Relaxed structures: amorphous SiO2/HfO2 with an oxide layer of 75% Lu and 25% Ta

Each slab has the added oxide between SiO2 below and HfO2 above. Learned potentials melted, quenched and relaxed it. DFT then relaxed only its middle, for up to 12 steps.

A slab (Hf24Lu6O110Si24Ta2), relaxed in r2SCAN:
166
Lattice="10.5 0 0 0 10.5 0 0 0 29" pbc="T T F"
O 9.89 1.242 5.218
O 2.17 0.05 5.259
O 4.675 0.869 5.284
O 7.197 1.579 5.461
O 4.207 8.718 5.62
O 5.341 3.475 5.739
Si 0.76 0.581 5.911
Si 3.661 10.243 5.889
Si 5.706 1.906 6.004
O 4.379 6.017 5.998
O 2.787 3.875 6.1
Si 8.631 1.666 6.211
Si 4.265 4.461 6.453
Si 4.683 7.5 6.611
O 0.191 9.733 6.618
O 1.183 1.843 6.837
O 8.65 3.185 6.8
O 0.354 4.46 6.769
O 6.298 7.531 6.872
Si 1.56 3.396 7.048
O 8.454 5.859 7.175
Si 9.352 4.511 7.404
O 8.646 0.603 7.454
O 3.704 10.429 7.514
O 5.608 1.663 7.621
Si 7.62 7.162 7.759
O 8.622 8.437 7.756
Si 9.533 9.768 7.761
O 3.813 7.754 7.967
O 4.452 4.374 8.077
Si 4.726 0.668 8.544
O 2.054 3.38 8.593
O 9.582 4.357 9
Si 3.594 3.433 9.197
O 10.334 9.782 9.171
O 7.08 6.915 9.265
O 3.975 1.839 9.399
Si 3.244 7.537 9.43
O 5.401 10.114 9.531
O 2.316 6.27 9.643
O 2.345 8.843 9.783
Si 0.849 9.215 10.295
Si 8.95 3.897 10.442
O 4.604 7.355 10.424
O 3.732 4.101 10.639
Si 6.262 7.384 10.57
O 9.254 2.326 10.786
O 7.418 4.124 10.798
O 0.134 7.907 11.031
O 6.888 8.846 11.046
Si 6.012 10.27 11.036
O 6.87 1.111 11.115
Lu 1.001 5.935 11.178
O 1.097 10.353 11.399
O 9.749 4.827 11.555
Si 8.334 1.425 11.783
O 6.482 6.422 11.811
O 9.009 0.015 11.961
Lu 4.489 5.405 12.001
O 4.908 10.2 12.181
Lu 8.895 8.562 12.409
Lu 7.678 4.718 12.838
O 2.446 5.994 12.759
Si 1.192 10.302 13
O 8.018 2.241 13.215
O 2.645 9.659 13.39
Si 4.062 0.015 13.535
O 5.686 4.626 13.547
O 1.085 1.318 13.574
O 3.635 1.589 13.552
O 0.074 9.331 13.703
O 2.09 3.779 13.93
O 7.487 9.092 13.852
O 8.353 6.495 13.973
Si 2.29 2.203 14.236
Si 2.128 5.387 14.272
O 0.677 5.804 14.842
Si 8.387 2.26 14.871
O 8.911 3.853 14.857
O 4.68 9.983 14.886
O 5.481 7.309 15.12
Ta 7.281 7.834 15.134
O 9.299 1 15.272
O 3.246 5.971 15.277
Lu 5.296 5.099 15.525
O 4.226 3.359 15.614
Hf 9.42 5.62 15.722
Hf 10.119 9.653 15.721
O 2.15 1.926 15.86
O 7.129 2.326 15.925
O 9.266 7.835 15.877
Lu 3.639 8.487 15.906
O 1.468 9.023 16.076
O 7.395 5.888 16.427
O 7.197 9.154 16.548
Si 3.252 2.779 16.697
O 10.222 4.703 17.505
O 3.317 9.985 17.649
O 2.569 3.924 17.679
O 10.447 10.377 17.697
O 4.196 2.072 17.818
Hf 6.437 2.27 17.792
O 2.8 7.317 17.818
O 5.712 4.21 17.863
O 5.834 0.361 18.049
O 0.339 7.331 18.044
O 5.428 7.523 17.966
Hf 1.619 5.67 18.184
Hf 1.562 9.076 18.195
Hf 6.735 5.903 18.433
Ta 6.657 9.178 18.358
O 8.316 2.349 18.681
O 7.896 7.644 18.689
Hf 9.59 3.821 19.317
Hf 4.051 0.424 19.36
Hf 9.622 0.51 19.425
O 7.942 10.077 19.383
Hf 3.962 3.578 19.516
O 8.314 5.364 19.536
Hf 4.03 7.41 19.546
O 2.998 5.54 19.642
Hf 9.589 7.222 19.561
O 2.91 2.003 19.932
O 0.148 2.202 19.924
O 5.565 2.248 19.897
O 0.369 5.543 19.907
O 0.084 9.132 19.923
O 2.818 9.088 19.869
O 5.41 9.114 19.939
O 5.507 5.829 20.002
O 4.34 0.395 21.606
O 9.59 0.392 21.6
O 4.349 3.888 21.605
O 9.6 3.881 21.601
O 4.342 7.397 21.609
O 9.594 7.391 21.602
O 1.618 0.392 21.8
O 6.868 0.39 21.802
O 1.627 3.889 21.794
O 6.877 3.89 21.794
O 1.62 7.391 21.801
O 6.869 7.392 21.803
Hf 0.506 2.141 22.086
Hf 5.756 2.142 22.089
Hf 0.511 5.637 22.085
Hf 5.76 5.639 22.09
Hf 0.505 9.142 22.087
Hf 5.753 9.143 22.095
Hf 3.089 0.392 23.191
Hf 8.341 0.39 23.187
Hf 3.093 3.889 23.188
Hf 8.344 3.886 23.185
Hf 3.091 7.391 23.191
Hf 8.344 7.389 23.187
O 1.942 2.145 23.615
O 4.384 2.142 23.563
O 7.194 2.143 23.615
O 9.634 2.136 23.56
O 1.947 5.639 23.614
O 4.388 5.64 23.559
O 7.199 5.637 23.614
O 9.639 5.636 23.553
O 1.942 9.142 23.614
O 4.382 9.147 23.567
O 7.194 9.14 23.617
O 9.634 9.141 23.557

A slab (Hf24Lu6O110Si24Ta2), relaxed in r2SCAN:
166
Lattice="10.5 0 0 0 10.5 0 0 0 29" pbc="T T F"
O 2.688 8.373 5.224
O 8.114 7.74 5.321
O 5.634 8.903 5.263
O 0.233 7.231 5.545
O 8.917 5.226 5.556
O 9.83 2.774 5.768
O 2.514 5.866 5.893
Si 4.132 8.754 5.925
O 1.936 1.716 6.044
O 7.098 3.295 5.972
Si 9.237 6.753 5.984
Si 1.753 7.309 6.071
Si 7.04 8.724 6.067
O 4.581 2.198 6.233
O 4.945 4.82 6.214
Si 8.638 3.799 6.269
O 7.721 10.191 6.287
O 3.812 10.216 6.533
O 10.269 0.332 6.64
Si 0.407 1.832 6.595
Si 5.612 3.394 6.637
Si 3.354 1.25 6.745
Si 3.883 5.871 6.789
O 4.424 7.41 6.814
Si 8.854 0.055 7.399
O 9.16 6.843 7.607
O 6.888 8.104 7.589
O 1.863 7.658 7.691
O 8.757 3.938 7.896
O 0.353 2.418 8.134
O 8.46 1.379 8.249
O 5.71 3.415 8.242
O 3.043 1.366 8.313
O 3.432 5.638 8.344
O 9.001 9.326 8.444
Si 8.254 7.881 8.461
Si 9.342 2.672 8.727
Si 2.546 6.866 8.969
O 3.668 7.888 9.665
Si 5.673 3.228 9.836
Si 3.169 1.411 9.914
O 7.844 7.317 9.918
O 1.526 6.429 10.072
O 4.304 2.479 10.273
O 9.528 3.062 10.279
O 6.879 2.306 10.401
O 5.78 4.683 10.445
O 3.413 10.394 10.395
Lu 5.447 6.68 10.495
O 1.847 1.877 10.698
Si 3.532 8.927 10.985
O 9.436 5.554 11.164
Si 8.386 6.753 11.412
Si 9.857 4.048 11.519
O 5.116 8.739 11.479
O 0.989 4.003 11.887
O 5.755 0.661 12.028
Si 6.795 1.894 11.997
O 4.047 6.026 11.95
O 6.981 6.395 12.081
O 2.574 8.396 12.127
Si 1.538 2.42 12.182
Lu 1.976 6.248 12.156
O 9.223 7.891 12.19
O 8.211 1.248 12.476
Si 5.695 9.722 12.696
O 0.295 1.606 12.791
O 6.33 3.115 12.879
O 9.168 3.593 12.903
O 7.141 9.146 13.045
Lu 5.507 5.001 13.116
O 2.775 2.347 13.175
Si 9.329 2.012 13.359
Si 8.568 8.591 13.53
O 4.681 9.687 13.918
O 1.66 6.74 14.189
O 9.588 9.657 14.175
O 4.026 4.096 14.523
Lu 3.482 7.987 14.585
Si 3.391 2.593 14.695
O 5.202 6.525 14.71
O 8.416 7.476 14.698
O 9.191 1.743 14.932
O 4.643 1.632 15.032
Lu 0.242 7.702 15.525
O 7.212 9.873 15.742
Ta 8.927 0.064 15.933
O 2.321 2.427 15.878
O 2.046 8.847 15.904
Hf 6.709 7.428 16.004
Hf 5.179 0.034 16.058
O 7.073 5.409 16.084
O 4.963 8.593 16.176
Lu 4.969 4.878 16.273
O 9.904 9.294 16.779
O 0.47 6.92 17.467
O 3.71 0.193 17.564
O 6.144 0.878 17.645
O 8.751 0.998 17.642
O 5.553 6.587 17.57
O 3.457 4.255 17.729
O 8.131 7.279 17.697
O 1.079 0.533 17.807
O 6.025 3.676 17.82
O 0.884 3.979 17.824
Hf 2.027 2.296 17.924
Hf 2.167 9.258 17.897
O 8.5 3.77 18.035
O 3.096 7.376 18.009
Hf 7.303 5.5 18.213
Hf 1.925 5.705 18.31
Ta 7.291 2.226 18.428
Hf 9.696 7.504 19.181
Hf 10.048 0.309 19.299
Hf 4.701 7.388 19.316
O 0.655 9.007 19.268
O 5.798 9.051 19.251
Hf 4.83 0.248 19.36
Hf 4.652 3.921 19.423
Hf 10.042 3.924 19.401
O 0.562 2.171 19.541
O 3.351 2.193 19.559
O 5.89 5.568 19.724
O 0.58 5.713 19.736
O 5.955 2.133 19.811
O 8.62 5.692 19.781
O 8.725 9.227 19.782
O 3.324 9.287 19.759
O 8.554 2.042 19.871
O 3.321 5.587 19.863
O 4.487 0.398 21.465
O 9.736 0.399 21.464
O 4.482 3.908 21.462
O 9.733 3.9 21.464
O 4.488 7.4 21.462
O 9.737 7.402 21.461
O 1.96 0.401 21.659
O 7.21 0.4 21.656
O 1.957 3.901 21.659
O 7.207 3.901 21.658
O 1.963 7.403 21.654
O 7.212 7.402 21.661
Hf 3.073 2.152 21.948
Hf 8.324 2.151 21.948
Hf 3.076 5.652 21.946
Hf 8.324 5.651 21.947
Hf 3.079 9.152 21.948
Hf 8.329 9.151 21.949
Hf 0.491 0.399 23.047
Hf 5.744 0.399 23.046
Hf 0.487 3.9 23.048
Hf 5.736 3.901 23.046
Hf 0.494 7.401 23.043
Hf 5.741 7.401 23.048
O 4.447 2.157 23.417
O 9.696 2.152 23.421
O 4.444 5.654 23.422
O 9.697 5.654 23.418
O 4.452 9.15 23.422
O 9.703 9.152 23.421
O 1.637 2.15 23.475
O 6.887 2.149 23.471
O 6.886 5.65 23.472
O 1.637 5.652 23.469
O 1.644 9.15 23.471
O 6.893 9.152 23.473

A slab (Hf24Lu6O110Si24Ta2), relaxed in r2SCAN:
166
Lattice="10.5 0 0 0 10.5 0 0 0 29" pbc="T T F"
O 8.064 9.692 5.043
O 6.904 7.275 5.285
O 8.141 2.042 5.485
O 1.143 9.414 5.548
O 1.685 6.778 5.554
O 9.667 7.594 5.559
O 4.306 6.373 5.681
Si 8.178 8.204 5.749
O 1.596 1.596 5.862
O 2.412 4.269 5.923
Si 8.206 0.493 6.038
Si 0.683 7.931 6.082
O 10.346 3.455 6.237
Si 2.838 5.842 6.208
Si 5.647 7.048 6.337
Si 0.858 0.258 6.43
Si 1.409 3.101 6.495
O 9.749 0.4 6.552
Si 8.802 3.103 6.561
O 8.108 4.556 6.736
O 6.993 0.261 7.133
O 5.395 8.51 7.066
O 7.948 8.412 7.369
O 6.148 6.028 7.485
O 0.767 7.976 7.713
O 2.857 6.079 7.802
Si 6.639 9.309 7.802
O 8.52 2.298 7.958
O 1.36 10.481 7.953
O 1.627 2.932 8.082
Si 7.375 5.182 8.053
O 8.56 6.122 8.631
Si 0.899 9.18 8.803
O 6.852 3.969 8.987
O 4.329 4.484 9.139
Si 3.628 5.934 9.205
O 6.171 9.317 9.344
O 9.823 8.78 9.418
Si 8.387 2.828 9.467
O 4.714 7.063 9.692
Si 9.028 7.327 9.668
O 9.635 3.667 9.895
Lu 1.164 3.19 10.057
Si 5.449 3.845 10.095
O 2.284 5.628 10.123
O 1.862 9.351 10.096
Si 5.978 7.997 10.308
O 5.01 2.32 10.373
O 7.549 7.509 10.368
O 10.175 6.52 10.51
O 7.861 1.799 10.553
O 1.202 1.339 10.924
Si 1.11 6.165 11.11
O 5.837 4.764 11.306
Si 1.955 10.483 11.328
O 3.531 0.385 11.622
Si 4.698 1.517 11.829
O 5.542 8.326 11.817
O 1.735 7.386 11.895
O 0.929 4.786 12.002
O 6.13 0.775 12.161
Si 7.561 1.574 12.178
O 1.183 9.757 12.614
O 4.386 2.683 12.891
O 7.381 3.011 12.895
O 8.722 0.939 13.099
O 7.551 7.402 13.208
Lu 5.732 4.271 13.349
Si 5.971 7.783 13.288
Si 1.271 8.122 13.268
O 9.433 5.629 13.491
Si 0.446 5.047 13.59
O 10.093 8.171 13.574
O 5.08 6.471 13.674
Si 8.916 7.081 14.013
O 1.347 6.308 14.097
O 2.574 8.439 14.21
O 0.466 3.666 14.378
Lu 10.211 10.492 14.409
O 5.796 8.913 14.454
O 1.889 0.876 14.879
Lu 8.189 2.551 14.971
O 7.166 4.394 15.094
Lu 3.344 6.512 15.08
O 6.341 1.449 15.201
O 8.288 10.041 15.499
O 2.785 4.424 15.624
O 8.539 7.014 15.583
Hf 1.64 2.655 15.748
Ta 6.485 10.222 15.713
O 0.544 9.144 15.82
O 10.103 1.712 15.902
Hf 2.494 9.702 15.885
O 5.101 5.62 16.286
Hf 7.156 5.834 16.443
O 4.482 10.293 16.548
O 3.461 7.961 16.604
O 3.479 2.255 16.805
O 8.061 2.532 17.25
Hf 4.087 4.174 17.181
O 0.925 2.918 17.695
O 6.464 7.364 17.697
O 1.702 10.203 17.745
O 6.551 10.207 17.75
O 0.947 6.888 17.846
Ta 9.697 1.932 17.925
Lu 10.47 8.69 17.865
O 5.63 3.15 18.003
Hf 4.795 1.242 18.116
Hf 4.761 8.432 18.058
O 7.927 5.233 18.16
O 9.28 0.18 18.519
O 3.014 4.72 18.719
O 4.165 10.039 19.146
O 3.825 7.25 19.213
O 8.706 8.257 19.238
Hf 7.242 3.391 19.283
O 3.354 1.847 19.423
O 9.204 2.958 19.411
Hf 1.979 6.607 19.426
Hf 7.337 6.793 19.487
Hf 7.586 10.04 19.519
Hf 1.837 3.26 19.553
Hf 2.259 10.447 19.618
O 6.476 1.422 19.801
O 1.177 8.605 19.931
O 0.88 1.449 20.002
O 6.242 8.518 19.993
O 0.89 4.968 20.098
O 6.337 5.031 20.077
O 2.159 3.256 21.666
O 7.414 3.253 21.674
O 7.414 6.746 21.671
O 2.163 6.752 21.666
O 2.159 10.249 21.665
O 7.408 10.256 21.673
O 4.884 3.252 21.859
O 10.135 3.256 21.87
O 4.887 6.752 21.867
O 10.135 6.756 21.863
O 4.883 10.255 21.868
O 10.128 10.252 21.857
Hf 0.744 1.502 22.146
Hf 0.748 8.506 22.147
Hf 5.999 1.504 22.157
Hf 0.749 5.006 22.151
Hf 6.001 5.002 22.154
Hf 5.997 8.504 22.154
Hf 3.411 3.252 23.25
Hf 8.662 3.253 23.261
Hf 3.411 6.751 23.253
Hf 8.664 6.753 23.255
Hf 3.408 10.252 23.252
Hf 8.662 10.252 23.254
O 2.112 1.502 23.618
O 7.365 1.507 23.633
O 2.113 5.008 23.628
O 7.365 5.002 23.632
O 2.115 8.504 23.622
O 7.368 8.502 23.624
O 4.553 1.507 23.678
O 9.807 1.498 23.674
O 4.555 4.998 23.673
O 9.809 5.008 23.679
O 4.556 8.502 23.678
O 9.81 8.505 23.675

A slab (Hf24Lu6O110Si24Ta2), relaxed in r2SCAN:
166
Lattice="10.5 0 0 0 10.5 0 0 0 29" pbc="T T F"
O 3.106 8.949 5.055
O 0.48 10.253 5.084
O 5.95 8.423 5.206
O 4.925 0.256 5.535
O 8.492 9.428 5.642
Si 4.584 9.181 5.732
O 8.967 1.576 5.784
Si 1.683 9.349 5.778
O 7.892 6.78 5.881
Si 9.61 0.079 5.962
Si 7.364 8.308 6.05
O 0.907 7.991 6.171
O 6.48 2.259 6.298
O 8.209 4.13 6.474
O 10.202 5.732 6.593
Si 5.309 1.259 6.739
Si 8.014 2.541 6.706
Si 8.597 5.654 6.825
O 3.987 2.076 7.108
O 2.145 10.183 7.09
Si 0.682 6.831 7.249
O 4.511 8.769 7.327
O 10.131 0.107 7.519
O 2.105 6.207 7.621
O 7.072 8.589 7.633
O 5.833 0.377 8.002
Si 1.116 0.447 8.083
O 1.533 2.036 8.068
O 8.243 2.182 8.278
Si 3.064 2.583 8.306
Si 5.747 9.278 8.272
O 3.358 4.165 8.373
O 8.265 6.064 8.374
O 0.012 7.313 8.654
Si 2.675 5.5 8.941
Si 9.193 6.839 9.488
O 1.233 10.308 9.51
O 3.809 6.466 9.612
O 5.453 8.665 9.73
O 3.43 1.953 9.799
Si 8.701 2.292 9.794
O 1.526 5.007 9.989
O 8.653 8.265 10.14
O 10.171 2.426 10.304
Si 4.687 7.478 10.538
O 9.387 5.798 10.66
O 7.733 2.177 11.009
Si 0.96 10.249 11.063
Si 3.065 1.977 11.387
O 5.742 6.638 11.443
O 1.254 8.704 11.385
O 9.872 10.353 11.502
Si 1.556 4.704 11.596
O 3.693 8.2 11.585
Si 8.906 8.963 11.574
O 1.802 0.943 11.767
O 2.611 3.482 11.816
O 2.039 6.169 12.147
Si 2.271 7.775 12.203
O 7.514 9.516 12.179
O 4.314 1.501 12.283
Lu 9.411 2.325 12.512
O 0.28 4.273 12.564
O 9.548 7.943 12.641
Lu 8.971 5.773 12.686
Si 5.758 6.264 13.038
O 5.609 4.656 13.204
O 8.079 3.797 13.399
O 7.208 6.613 13.669
Si 7.347 10.148 13.661
O 8.242 1.036 13.786
Si 4.798 1.195 13.819
O 2.006 8.141 13.76
O 4.636 7.012 13.893
O 5.768 10.372 13.875
Si 6.6 3.756 14.146
O 5.814 2.363 14.32
O 9.783 6.05 14.643
Lu 10.285 8.29 14.662
O 3.531 1.014 14.771
O 0.05 2.209 14.868
O 8.181 9.397 14.856
Lu 0.605 4.348 14.986
O 2.483 5.188 14.988
Hf 3.083 6.981 15.078
O 0.286 10.176 15.526
Hf 9.116 0.766 15.682
O 6.793 4.376 15.656
Lu 7.736 6.358 15.82
Lu 1.842 1.077 15.939
O 1.306 7.54 16.093
O 8.271 2.303 16.592
O 9.331 7.763 16.671
O 3.839 7.835 16.755
O 2.068 3.015 16.907
O 10.458 5.054 17.047
O 6.693 7.627 17.102
Ta 0.324 6.904 17.505
Hf 7.257 3.51 17.717
O 8.616 10.323 17.685
O 8.004 5.347 17.817
O 2.473 10.315 17.765
O 5.327 4.507 18.069
O 0.227 1.471 18.184
O 2.126 5.224 18.189
Hf 3.518 3.577 18.31
Hf 7.846 8.485 18.334
Ta 3.658 8.853 18.255
O 5.363 9.648 18.257
Hf 0.516 3.519 18.369
O 4.309 1.845 18.715
O 1.651 7.821 18.717
O 6.995 1.876 19.042
O 9.092 3.291 19.028
O 9.576 7.338 19.024
Hf 8.93 0.993 19.281
Hf 1.808 0.723 19.542
O 4.051 7.33 19.522
Hf 5.56 0.604 19.627
O 1.986 2.738 19.55
Hf 5.607 5.915 19.598
Hf 8.777 5.587 19.684
Hf 2.282 6.26 19.816
O 7.168 7.13 19.781
O 0.303 5.033 20.026
O 7.381 10.006 20.032
O 3.77 4.792 20.146
O 3.558 10.063 20.119
O 0.112 10.351 20.139
O 7.051 4.585 20.204
O 1.936 0.738 21.784
O 5.437 0.738 21.788
O 8.937 0.739 21.788
O 1.938 5.99 21.793
O 5.437 5.986 21.791
O 8.94 5.99 21.79
O 1.94 3.462 21.983
O 5.439 3.459 21.984
O 8.94 3.462 21.988
O 1.94 8.71 21.986
O 5.44 8.709 21.982
O 8.938 8.71 21.984
Hf 0.19 4.577 22.275
Hf 3.69 4.576 22.273
Hf 7.19 4.574 22.273
Hf 0.188 9.825 22.269
Hf 3.691 9.823 22.268
Hf 7.19 9.825 22.271
Hf 1.939 1.987 23.37
Hf 5.439 1.987 23.374
Hf 8.939 1.987 23.374
Hf 1.938 7.239 23.378
Hf 5.439 7.238 23.374
Hf 8.938 7.239 23.375
O 0.189 0.692 23.741
O 3.689 0.691 23.739
O 7.19 0.691 23.745
O 0.188 5.944 23.749
O 3.691 5.942 23.746
O 7.189 5.942 23.744
O 0.192 3.132 23.798
O 3.689 3.133 23.798
O 7.188 3.133 23.8
O 0.188 8.386 23.797
O 3.69 8.384 23.799
O 7.187 8.384 23.799

A slab (Hf24Lu6O110Si24Ta2), relaxed in r2SCAN:
166
Lattice="10.5 0 0 0 10.5 0 0 0 29" pbc="T T F"
O 5.563 3.87 5.1
O 8.309 4.967 5.114
O 2.836 3.386 5.334
O 0.028 6.51 5.374
O 0.514 9.245 5.49
O 0.252 3.848 5.598
O 1.137 1.319 5.792
Si 7.028 4.199 5.802
Si 9.777 5.136 5.836
O 6.629 0.207 5.995
O 9.182 0.542 6.013
O 7.637 2.713 6.01
Si 4.324 3.213 5.976
O 4.456 1.588 6.105
Si 1.472 2.885 6.071
Si 0.607 7.782 6.204
O 4.326 9.26 6.154
Si 0.201 0.11 6.325
Si 5.103 0.162 6.546
Si 7.81 1.194 6.51
O 2.194 7.564 6.522
O 6.644 5.121 7.097
Si 3.623 8.075 7.093
O 4.559 6.758 7.306
O 4.365 4.037 7.399
O 9.522 5.233 7.423
O 10.154 7.907 7.527
O 1.792 2.909 7.662
Si 5.218 5.362 7.865
O 0.399 10.289 7.946
O 7.838 1.337 8.112
O 5.194 0.178 8.154
O 3.38 8.829 8.518
Si 10.381 8.952 8.759
Si 9.354 4.792 8.952
O 8.024 3.872 9.145
Si 1.579 3.382 9.189
O 0.069 3.841 9.349
Si 4.556 9.713 9.299
Si 7.787 2.283 9.397
O 2.576 4.631 9.526
O 5.138 5.311 9.486
O 9.057 9.302 9.646
O 0.792 8.091 9.824
O 9.499 6.075 9.915
O 5.558 8.61 9.903
O 6.381 2.009 10.093
O 4.212 0.413 10.393
O 8.951 1.773 10.378
O 1.751 2.281 10.36
Si 3.954 4.644 10.373
O 4.241 3.123 10.82
Si 0.04 6.976 10.784
Si 5.034 1.721 10.894
Si 8.81 9.126 11.263
Si 5.914 8.304 11.507
O 1.105 6.131 11.628
O 7.287 9.244 11.677
O 3.689 5.484 11.782
O 9.586 7.813 11.789
Si 9.235 1.457 11.902
O 6.278 6.806 11.919
Si 1.638 2.365 11.993
O 9.625 10.36 12.016
O 4.684 8.866 12.322
O 0.063 2.165 12.433
O 5.435 1.481 12.475
O 2.383 1.11 12.624
O 1.944 3.836 12.611
Si 2.197 5.439 12.601
O 8.045 1.707 12.92
O 6.538 3.872 12.871
Si 6.61 2.357 13.304
Lu 5.437 5.541 13.344
Lu 4.04 10.398 13.572
Lu 0.728 10.44 13.727
O 2.362 6.137 14.026
O 2.408 9.209 14.171
O 10.421 8.768 14.684
O 6.444 2.003 14.868
O 5.427 9.542 14.952
O 4.521 4.068 15.115
O 0.483 1.198 15.269
O 3.622 1.298 15.254
O 5.615 6.405 15.267
Hf 1.805 7.804 15.415
O 7.627 8.124 15.896
Ta 5.755 8.171 16.045
Ta 4.809 2.345 16.105
O 0.13 6.635 16.108
O 3.65 7.487 16.317
Hf 9.528 8.365 16.422
Hf 4.125 5.442 16.581
Lu 7.738 1.545 16.718
Lu 0.285 4.57 16.772
O 1.21 9.071 17.006
O 9.341 2.869 17.109
O 9.275 10.409 17.129
O 5.637 0.822 17.177
Hf 0.714 0.883 17.161
O 6.461 3.262 17.262
O 2.232 5.392 17.4
O 1.452 2.782 17.466
O 3.933 3.324 17.535
O 5.722 8.66 17.899
O 5.321 5.687 18.174
O 2.409 0.565 18.407
O 9.484 5.085 18.38
O 9.142 8.209 18.43
O 7.701 1.296 18.915
Hf 5.67 3.761 18.993
Lu 2.192 8.921 19.047
O 10.325 1.368 19.08
Hf 2.609 2.433 19.062
Hf 9.267 3.093 19.132
Hf 5.733 0.233 19.157
Hf 9.115 10.172 19.29
O 4.698 1.911 19.471
Hf 2.174 5.641 19.457
O 3.517 7.063 19.468
Hf 5.529 7.488 19.53
Hf 9.22 6.608 19.615
O 0.756 6.943 19.606
O 0.754 3.865 19.849
O 7.282 6.706 19.83
O 7.493 3.835 19.901
O 3.698 4.165 19.897
O 4.288 9.408 19.87
O 7.253 9.45 19.928
O 0.386 9.486 19.958
O 2.204 0.235 21.522
O 5.709 0.233 21.522
O 9.207 0.237 21.523
O 2.213 5.486 21.536
O 5.712 5.485 21.536
O 9.214 5.49 21.542
O 2.208 2.959 21.727
O 5.711 2.958 21.724
O 9.21 2.962 21.73
O 2.212 8.206 21.719
O 5.711 8.204 21.72
O 9.211 8.209 21.728
Hf 0.461 4.077 22.023
Hf 3.96 4.074 22.016
Hf 7.46 4.076 22.021
Hf 0.462 9.324 22.004
Hf 3.961 9.322 22.002
Hf 7.46 9.322 22.006
Hf 2.207 1.484 23.11
Hf 5.709 1.484 23.109
Hf 9.207 1.484 23.112
Hf 2.214 6.739 23.117
Hf 5.711 6.738 23.118
Hf 9.213 6.741 23.124
O 0.456 0.189 23.479
O 3.959 0.191 23.474
O 7.457 0.189 23.479
O 0.458 2.631 23.545
O 3.958 2.632 23.54
O 7.457 2.631 23.543
O 0.469 5.443 23.499
O 3.964 5.442 23.491
O 7.462 5.443 23.496
O 0.465 7.887 23.538
O 3.962 7.888 23.538
O 7.46 7.886 23.54
